Relaxed surfaces of AcN (Fm-3m)

Miller indices refer to the conventional cell with roughly a = 5.5 Å. A slab's termination, or an adsorbate's site, needn't be the most stable one. Unless it was free, the lattice is the bulk crystal's, which may come from another functional.

A (100) slab (6 Ac and 6 N atoms), relaxed in r2SCAN with the first 4 atoms held:
12
Lattice="3.9139 0 0 0 3.9139 0 0 0 29.6376" pbc="T T F"
Ac 0 0 13.435
N 1.957 1.957 13.435
N 0 0 16.203
Ac 1.957 1.957 16.203
Ac 0 0 7.925
N 1.957 1.957 8.116
N 0 0 10.473
Ac 1.957 1.957 10.603
Ac 0 0 19.034
N 1.957 1.957 19.164
N 0 0 21.522
Ac 1.957 1.957 21.713

A (210) slab (13 Ac and 13 N atoms), relaxed in r2SCAN with the first 10 atoms held:
26
Lattice="5.535 0 0 -2.7675 6.1884 0 0 0 30.6521" pbc="T T F"
N 0 3.713 12.851
Ac 2.768 3.713 12.851
N 0 0 14.088
Ac 2.768 0 14.088
Ac 0 2.475 15.326
N 2.768 2.475 15.326
N 0 4.951 16.564
Ac 2.768 4.951 16.564
N 0 1.238 17.801
Ac 2.768 1.238 17.801
Ac 0 0.179 8.02
N 2.768 0.192 8.298
Ac 2.768 2.395 9.224
N 0 2.217 9.295
N 2.768 5.105 10.139
Ac 0 4.832 10.173
Ac 0 1.19 11.638
N 2.768 1.417 11.596
Ac 0 3.761 19.015
N 2.768 3.533 19.056
Ac 0 0.118 20.479
N 0 6.034 20.513
Ac 2.768 2.556 21.428
N 0 2.734 21.357
N 2.768 4.758 22.354
Ac 0 4.771 22.633
